Relaxed structures from a DFT study of the As vacancy at the As core of the 90° Shockley partial in GaAs (F-43m)

They can include metastable forms and reference structures, such as a clean host or a free molecule. Learned potentials proposed many of the starting structures, and made any amorphous part.

The defect in the dipole's cell (As287Ga288, net moment 1 μB), relaxed in r2SCAN:
575
Lattice="19.6274 -19.6999 0.0151 21.968 19.6999 -0.0305 0 0 16.0337" pbc="T T T"
As 20.426 -16.826 0.022
Ga 22.715 -15.998 0.017
As 15.68 -13.525 0.016
As 22.614 -13.544 0.009
Ga 17.998 -12.705 0.015
As 10.983 -10.241 0.019
As 17.968 -10.244 0.009
Ga 20.286 -9.429 0.004
As 20.323 -6.969 0.002
Ga 8.595 -6.122 0.018
As 8.502 -3.661 0.021
Ga 3.802 -2.871 0.022
Ga 18.192 -2.862 -0.004
As 18.541 -0.418 -0.005
As 38.112 -0.419 0.024
Ga 1.094 0.417 0.035
As 21.154 2.876 -0.012
As 35.448 2.851 0.007
Ga 30.638 3.646 0.038
Ga 23.493 3.704 -0.014
Ga 37.755 3.715 -0.003
Ga 16.647 3.758 -0.008
As 30.614 6.122 0.011
As 16.711 6.194 0
As 23.593 6.161 -0.01
Ga 19.007 7.001 -0.008
Ga 25.929 6.964 -0.005
Ga 32.949 6.971 -0.002
As 19.019 9.449 0.002
As 25.952 9.429 -0.004
Ga 14.419 10.224 0.025
Ga 28.279 10.249 0.01
Ga 21.32 10.27 -0.007
As 21.272 12.725 -0.001
As 28.246 12.718 -0.003
Ga 16.657 13.515 0.015
Ga 23.578 13.542 -0.006
As 23.463 15.999 -0.008
Ga 18.813 16.828 0.014
As 36.176 -3.734 0.051
Ga 31.737 -3.421 0.122
As 3.446 -0.418 0.081
Ga 7.898 0.411 0.069
Ga 35.756 0.383 0.055
As 14.379 12.671 0.07
Ga 13.898 0.62 0.253
Ga 31.945 0.303 1.177
Ga 11.636 0.614 1.316
Ga 12.175 -6.054 1.946
As 12.237 -3.569 1.857
As 29.257 -0.524 1.861
Ga 24.371 0.415 1.92
As 10.971 2.934 1.897
Ga 8.701 7.012 1.944
As 16.976 -16.808 2.029
Ga 19.277 -15.981 2.027
As 19.168 -13.527 2.017
As 26.043 -13.506 1.988
Ga 14.486 -12.721 2.021
Ga 21.471 -12.71 2.011
As 21.438 -10.254 2.005
As 28.302 -10.258 1.983
As 14.474 -10.243 2.01
Ga 30.612 -9.502 1.996
Ga 9.818 -9.395 2.031
Ga 16.805 -9.421 2.015
Ga 23.739 -9.427 2.003
As 30.586 -7.073 2
As 16.843 -6.954 2.017
As 23.774 -6.973 1.998
As 9.826 -6.9 2.018
Ga 26.081 -6.16 1.995
Ga 19.179 -6.144 2.007
As 5.017 -3.675 2.033
As 19.311 -3.684 2.01
As 26.202 -3.703 1.979
Ga 21.651 -2.851 1.992
Ga 28.515 -2.881 1.999
Ga 14.679 -2.812 1.978
Ga 35.023 -2.846 2.026
As 34.445 -0.452 1.978
As 21.999 -0.406 1.974
Ga 17.501 0.425 2.02
Ga 39.248 0.435 2.004
As 31.848 2.696 1.987
As 4.234 2.873 2.006
As 17.722 2.88 1.997
As 24.667 2.866 1.971
Ga 27.058 3.64 1.965
Ga 34.19 3.629 1.991
Ga 20.031 3.706 1.993
Ga 6.488 3.756 1.964
Ga 13.216 3.825 1.969
As 27.109 6.117 1.988
As 34.127 6.114 1.994
As 13.27 6.242 1.997
As 20.132 6.162 1.996
Ga 29.46 6.918 2.038
Ga 15.574 6.997 2.004
Ga 22.444 6.988 1.994
As 15.574 9.435 2.019
As 22.472 9.447 1.998
As 29.47 9.414 2.013
Ga 17.864 10.26 2.005
Ga 24.791 10.265 1.999
As 17.816 12.709 2.011
As 24.757 12.728 2
Ga 20.104 13.539 2.002
Ga 27.076 13.561 2.004
As 19.985 15.991 2.003
Ga 22.269 16.82 1.994
As 21.946 19.276 1.999
Ga 32.845 -6.208 2.089
Ga 7.338 -2.803 2.067
As 15.201 -0.398 2.059
Ga 4.633 0.425 2.071
As 32.774 -3.722 2.245
As 7.022 -0.347 2.205
As 11.758 -0.363 3.652
Ga 27.888 0.325 3.791
Ga 11.177 -2.758 3.916
As 25.491 -0.43 3.903
Ga 35.706 0.424 3.914
Ga 9.859 3.806 3.928
As 9.846 6.235 3.941
As 20.433 -16.821 4.03
Ga 22.722 -15.991 4.026
As 15.683 -13.528 4.022
As 22.615 -13.541 4.016
Ga 18 -12.709 4.02
Ga 24.904 -12.719 4.006
As 10.982 -10.268 4.026
As 24.862 -10.274 4.004
As 17.973 -10.249 4.014
Ga 27.156 -9.474 3.992
Ga 13.303 -9.389 4.007
Ga 20.29 -9.433 4.01
As 20.33 -6.975 4.005
As 27.155 -7.043 3.999
As 13.322 -6.897 3.985
Ga 29.459 -6.315 4.011
Ga 15.679 -6.107 4.018
Ga 22.644 -6.145 3.998
Ga 8.668 -6.012 4.029
As 29.456 -3.909 3.996
As 22.776 -3.691 3.987
As 36.185 -3.714 4.013
As 15.778 -3.639 4.026
As 8.691 -3.501 4.034
Ga 3.775 -2.882 4.026
Ga 25.097 -2.863 3.971
Ga 18.163 -2.844 4.009
As 3.437 -0.425 4.027
As 38.089 -0.407 3.975
Ga 1.112 0.424 4.012
Ga 14.061 0.412 4.049
Ga 20.889 0.425 4.004
As 28.216 2.774 3.973
As 14.292 2.88 3.955
As 21.169 2.877 3.99
As 35.426 2.878 4.003
As 7.574 2.995 3.991
Ga 16.589 3.697 3.995
Ga 23.511 3.698 3.973
Ga 37.748 3.712 3.997
As 30.642 5.986 4.021
As 16.683 6.152 4.004
As 23.606 6.161 3.989
Ga 32.945 6.934 4.005
Ga 12.137 7.024 3.998
Ga 18.984 6.975 3.998
Ga 25.943 6.97 3.985
As 19.006 9.428 4.002
As 25.975 9.445 3.995
As 12.124 9.45 4.002
Ga 14.423 10.238 4.015
Ga 21.307 10.257 4.002
Ga 28.307 10.286 4.004
As 14.393 12.678 4.046
As 21.262 12.713 4.004
As 28.304 12.775 4
Ga 16.665 13.536 4.008
Ga 23.566 13.532 4
As 23.444 15.988 3.998
Ga 18.819 16.841 3.996
As 18.529 -0.4 4.061
Ga 30.659 3.43 4.06
Ga 31.594 -2.881 4.318
Ga 8.054 0.606 4.28
As 31.092 -0.5 4.763
Ga 10.312 0.604 5.341
As 28.859 -0.648 5.802
Ga 24.387 0.421 5.928
As 10.945 2.925 5.909
As 16.958 -16.816 6.038
Ga 19.266 -15.992 6.035
As 19.16 -13.536 6.028
As 26.042 -13.504 6.023
Ga 14.507 -12.699 6.024
Ga 21.465 -12.72 6.023
As 21.428 -10.265 6.017
As 28.306 -10.258 5.996
As 14.484 -10.23 6.009
Ga 30.606 -9.477 6.023
Ga 9.817 -9.405 6.026
Ga 16.814 -9.419 6.015
Ga 23.727 -9.443 6.006
As 30.602 -7.05 6.029
As 16.853 -6.958 6.008
As 23.748 -6.996 6.006
As 9.824 -6.909 6.029
Ga 26.05 -6.203 6.002
Ga 12.169 -6.057 6.008
Ga 19.187 -6.145 6.006
As 26.113 -3.762 5.998
As 4.991 -3.703 6.022
As 19.322 -3.688 5.998
As 12.224 -3.565 6.005
Ga 28.409 -3.035 5.984
Ga 21.663 -2.856 5.989
Ga 35.075 -2.907 6.035
Ga 7.301 -2.824 6.018
As 34.795 -0.454 5.985
As 22.034 -0.414 5.982
Ga 39.254 0.428 5.972
As 4.229 2.881 6.018
As 17.705 2.873 6.001
As 24.655 2.87 5.976
Ga 13.236 3.723 5.967
Ga 20.026 3.696 5.99
Ga 27.027 3.657 5.954
Ga 34.245 3.684 6.039
Ga 6.495 3.758 6.021
As 27.102 6.127 5.985
As 13.258 6.17 5.985
As 20.127 6.156 5.999
As 34.158 6.15 6.013
Ga 29.458 6.91 5.995
Ga 8.706 7.005 5.961
Ga 15.553 6.982 6.003
Ga 22.443 6.977 5.992
As 15.563 9.429 6.017
As 22.468 9.437 6.002
As 29.468 9.408 6.001
Ga 17.86 10.246 6.002
Ga 24.787 10.25 5.998
As 17.816 12.694 6.001
As 24.746 12.713 6.001
Ga 20.102 13.539 6.006
Ga 27.063 13.538 5.997
As 19.983 15.995 6
Ga 22.269 16.826 6.002
As 21.977 19.288 5.993
Ga 32.89 -6.257 6.082
Ga 14.639 -2.784 6.052
As 6.756 -0.408 6.102
Ga 4.465 0.422 6.06
Ga 17.338 0.428 6.058
As 31.944 2.772 6.145
As 32.863 -3.834 6.15
As 14.94 -0.333 6.19
Ga 32.52 0.352 6.491
As 10.187 -0.393 7.659
Ga 10.816 -2.786 7.917
As 25.5 -0.423 7.928
Ga 27.892 0.396 7.876
Ga 35.921 0.389 7.948
Ga 9.872 3.773 7.927
As 20.427 -16.824 8.042
Ga 22.717 -15.995 8.036
As 15.678 -13.528 8.035
As 22.62 -13.538 8.027
Ga 17.996 -12.708 8.033
Ga 24.901 -12.68 8.016
As 10.98 -10.256 8.037
As 17.965 -10.247 8.026
As 24.874 -10.238 8.012
Ga 13.31 -9.417 8.016
Ga 20.283 -9.431 8.02
Ga 27.177 -9.438 7.999
As 20.318 -6.972 8.017
As 27.196 -6.993 8.006
As 13.351 -6.941 7.991
Ga 29.501 -6.202 8.025
Ga 8.592 -6.125 8.033
Ga 15.7 -6.138 8.014
Ga 22.634 -6.149 8.01
As 29.565 -3.752 8.015
As 36.215 -3.783 8.022
As 8.499 -3.664 8.037
As 15.83 -3.68 8.007
As 22.755 -3.69 8.006
Ga 3.797 -2.873 8.039
Ga 18.192 -2.862 8.005
Ga 25.075 -2.862 7.994
As 18.549 -0.418 8
As 38.223 -0.431 8.01
Ga 20.884 0.426 7.969
As 28.198 2.838 7.963
As 35.446 2.829 8.038
As 7.626 2.883 8.002
As 21.158 2.876 7.994
As 14.362 3.002 8.003
Ga 23.498 3.699 7.981
Ga 37.752 3.712 8.025
Ga 16.648 3.761 8.003
As 30.609 6.09 8.029
As 9.839 6.205 7.959
As 16.71 6.198 8.007
As 23.595 6.156 7.996
Ga 12.138 6.981 7.987
Ga 19.006 7.004 8.004
Ga 25.932 6.957 7.993
Ga 32.943 6.95 8.014
As 12.132 9.409 7.994
As 25.952 9.423 8.003
As 19.015 9.453 8.012
Ga 14.425 10.217 8.032
Ga 28.282 10.236 8.006
Ga 21.317 10.269 8.007
As 21.268 12.725 8.011
As 28.246 12.71 8.005
Ga 16.678 13.48 8.013
Ga 23.575 13.541 8.008
As 23.458 15.998 8.008
Ga 18.837 16.806 8.018
As 3.446 -0.419 8.103
Ga 1.097 0.417 8.063
Ga 7.893 0.409 8.086
Ga 30.604 3.602 8.061
As 14.395 12.652 8.071
Ga 31.876 -3.008 8.219
Ga 13.9 0.619 8.269
As 32.447 -0.636 8.783
Ga 11.639 0.612 9.328
As 34.718 -0.609 9.84
As 12.238 -3.568 9.872
As 28.784 -0.482 9.949
Ga 24.319 0.426 9.927
As 10.973 2.931 9.911
Ga 19.278 -15.987 10.048
As 19.164 -13.534 10.035
As 26.041 -13.509 10.005
Ga 14.466 -12.746 10.039
Ga 21.468 -12.714 10.028
As 14.462 -10.261 10.028
As 21.433 -10.26 10.022
As 28.301 -10.264 9.999
Ga 30.612 -9.518 10.008
Ga 9.817 -9.394 10.043
Ga 16.795 -9.433 10.031
Ga 23.734 -9.434 10.018
As 30.601 -7.095 10.01
As 16.834 -6.963 10.033
As 23.76 -6.982 10.013
As 9.826 -6.899 10.033
Ga 19.169 -6.15 10.022
Ga 26.065 -6.176 10.003
Ga 12.175 -6.054 9.962
As 5.013 -3.679 10.049
As 19.297 -3.689 10.024
As 26.155 -3.721 9.997
Ga 35.1 -3.027 10.05
Ga 21.632 -2.855 10.004
Ga 28.459 -2.935 9.998
Ga 14.682 -2.811 9.993
As 21.966 -0.408 9.987
Ga 17.512 0.426 10.031
Ga 39.242 0.428 10.043
As 4.234 2.87 10.024
As 17.725 2.882 10.009
As 24.644 2.871 9.986
Ga 34.15 3.564 10.035
Ga 20.036 3.706 10.005
Ga 27.022 3.661 9.989
Ga 6.487 3.753 9.981
Ga 13.218 3.821 9.983
As 27.094 6.132 10.002
As 34.1 6.07 10.016
As 13.273 6.237 10.01
As 20.132 6.163 10.009
Ga 29.442 6.938 10.035
Ga 8.699 7.006 9.959
Ga 15.578 6.988 10.017
Ga 22.447 6.984 10.006
As 15.58 9.422 10.029
As 22.47 9.445 10.013
As 29.463 9.427 10.021
Ga 17.868 10.253 10.024
Ga 24.79 10.26 10.011
As 17.819 12.701 10.033
As 24.753 12.725 10.015
Ga 20.107 13.531 10.023
Ga 27.074 13.556 10.014
As 19.988 15.983 10.026
Ga 22.27 16.816 10.016
As 21.943 19.273 10.031
As 16.976 -16.816 10.052
Ga 32.881 -6.303 10.119
Ga 7.334 -2.805 10.083
As 15.209 -0.397 10.072
Ga 4.628 0.422 10.095
As 31.703 2.768 10.13
As 32.848 -3.879 10.245
As 7.017 -0.349 10.224
Ga 31.025 0.391 10.472
As 11.762 -0.362 11.666
Ga 11.18 -2.756 11.931
Ga 27.634 0.399 11.894
Ga 9.859 3.799 11.942
As 20.435 -16.826 12.049
Ga 22.723 -15.995 12.044
As 15.669 -13.546 12.04
As 22.612 -13.546 12.032
Ga 17.99 -12.721 12.036
Ga 24.902 -12.725 12.023
As 10.98 -10.261 12.042
As 17.964 -10.26 12.03
As 24.856 -10.281 12.019
Ga 27.151 -9.487 12.006
Ga 13.301 -9.388 12.024
Ga 20.281 -9.441 12.025
As 27.144 -7.055 12.007
As 20.317 -6.983 12.02
As 13.321 -6.896 12.001
Ga 29.454 -6.354 12.006
Ga 22.628 -6.154 12.012
Ga 15.678 -6.108 12.036
Ga 8.669 -6.009 12.043
As 29.442 -3.943 11.978
As 22.743 -3.698 12.004
As 15.777 -3.639 12.044
As 8.692 -3.499 12.048
Ga 3.773 -2.886 12.046
Ga 25.055 -2.875 11.99
Ga 18.161 -2.844 12.029
As 25.335 -0.424 11.969
As 38.028 -0.427 11.993
Ga 1.097 0.417 12.048
Ga 20.885 0.427 12.032
Ga 35.619 0.399 12.018
As 28.15 2.821 12.019
As 14.295 2.88 11.971
As 21.164 2.878 12.01
As 35.404 2.851 12.034
As 7.575 2.99 12.007
Ga 16.593 3.696 12.012
Ga 23.503 3.7 12.001
Ga 37.74 3.693 12.014
As 9.845 6.227 11.955
As 16.685 6.15 12.023
As 23.602 6.163 12.009
Ga 32.939 6.943 12.025
Ga 12.138 7.009 12.012
Ga 18.987 6.973 12.017
Ga 25.938 6.975 12.011
As 12.128 9.431 12.013
As 19.005 9.428 12.027
As 25.971 9.449 12.014
Ga 14.437 10.184 12.044
Ga 21.308 10.255 12.021
Ga 28.301 10.295 12.018
As 21.26 12.712 12.028
As 28.302 12.781 12.014
Ga 23.565 13.529 12.02
As 23.441 15.986 12.023
Ga 18.829 16.826 12.027
As 36.211 -3.753 12.086
As 3.428 -0.429 12.052
As 18.526 -0.4 12.081
Ga 14.067 0.412 12.063
Ga 30.569 3.614 12.121
As 30.595 6.1 12.069
As 14.421 12.61 12.074
Ga 16.678 13.499 12.051
Ga 31.631 -3.028 12.215
Ga 8.056 0.602 12.295
As 31.12 -0.639 12.786
Ga 10.315 0.603 13.355
As 28.821 -0.644 13.749
Ga 28.377 -3.042 13.928
As 10.945 2.924 13.925
Ga 19.266 -15.998 14.049
As 19.155 -13.542 14.043
As 26.039 -13.51 14.039
Ga 14.499 -12.705 14.042
Ga 21.46 -12.725 14.038
As 21.422 -10.27 14.032
As 28.3 -10.272 14.009
As 14.481 -10.234 14.025
Ga 30.605 -9.505 14.031
Ga 9.817 -9.393 14.044
Ga 16.811 -9.422 14.033
Ga 23.721 -9.449 14.02
As 30.591 -7.08 14.031
As 16.851 -6.96 14.025
As 23.737 -7 14.018
As 9.825 -6.9 14.045
Ga 26.039 -6.212 14.007
Ga 12.172 -6.053 14.024
Ga 19.185 -6.147 14.026
As 26.088 -3.767 14.004
As 4.995 -3.704 14.04
As 19.317 -3.69 14.021
As 12.226 -3.562 14.021
Ga 21.656 -2.858 14.02
Ga 7.304 -2.824 14.035
As 22.007 -0.413 14.03
Ga 24.344 0.434 14.02
Ga 39.18 0.416 14.018
As 4.23 2.877 14.035
As 17.704 2.874 14.022
As 24.637 2.88 14.015
Ga 13.237 3.721 13.984
Ga 20.026 3.695 14.014
Ga 27.005 3.672 14.021
Ga 6.495 3.753 14.037
As 27.09 6.142 14.023
As 34.147 6.147 14.029
As 13.259 6.167 14.004
As 20.127 6.155 14.02
Ga 8.704 6.994 13.976
Ga 15.557 6.97 14.03
Ga 22.444 6.977 14.015
Ga 29.427 6.972 14.05
As 22.469 9.436 14.022
As 29.457 9.45 14.031
Ga 17.861 10.243 14.035
Ga 24.788 10.251 14.02
As 24.748 12.713 14.021
Ga 20.102 13.541 14.033
Ga 27.065 13.538 14.017
As 19.979 15.999 14.04
Ga 22.266 16.828 14.029
As 21.93 19.285 14.02
As 16.956 -16.822 14.052
Ga 32.889 -6.328 14.083
As 32.871 -3.879 14.112
Ga 35.072 -2.89 14.083
Ga 14.64 -2.782 14.07
As 34.642 -0.46 14.08
As 6.76 -0.409 14.119
Ga 4.469 0.42 14.075
Ga 17.338 0.429 14.081
As 31.885 2.802 14.112
Ga 34.208 3.676 14.058
As 15.568 9.413 14.055
As 17.817 12.694 14.052
As 14.939 -0.331 14.209
Ga 32.338 0.369 14.657
As 10.191 -0.392 15.676
Ga 10.818 -2.785 15.934
Ga 9.873 3.774 15.944
Ga 24.895 -12.691 16.032
As 24.86 -10.252 16.028
Ga 27.162 -9.469 16.014
Ga 13.315 -9.409 16.032
As 27.152 -7.03 16.016
As 13.354 -6.935 16.008
Ga 29.453 -6.292 16.026
Ga 15.702 -6.135 16.033
Ga 22.641 -6.146 16.03
As 29.421 -3.841 15.992
As 15.83 -3.677 16.027
As 22.771 -3.687 16.026
Ga 25.094 -2.851 16.023
As 25.571 -0.422 15.957
Ga 28.027 0.343 15.972
Ga 20.872 0.427 16.013
As 28.238 2.816 15.982
As 7.627 2.884 16.019
As 14.36 3.003 16.023
As 9.839 6.206 15.977
Ga 12.138 6.982 16.006
As 12.127 9.413 16.015
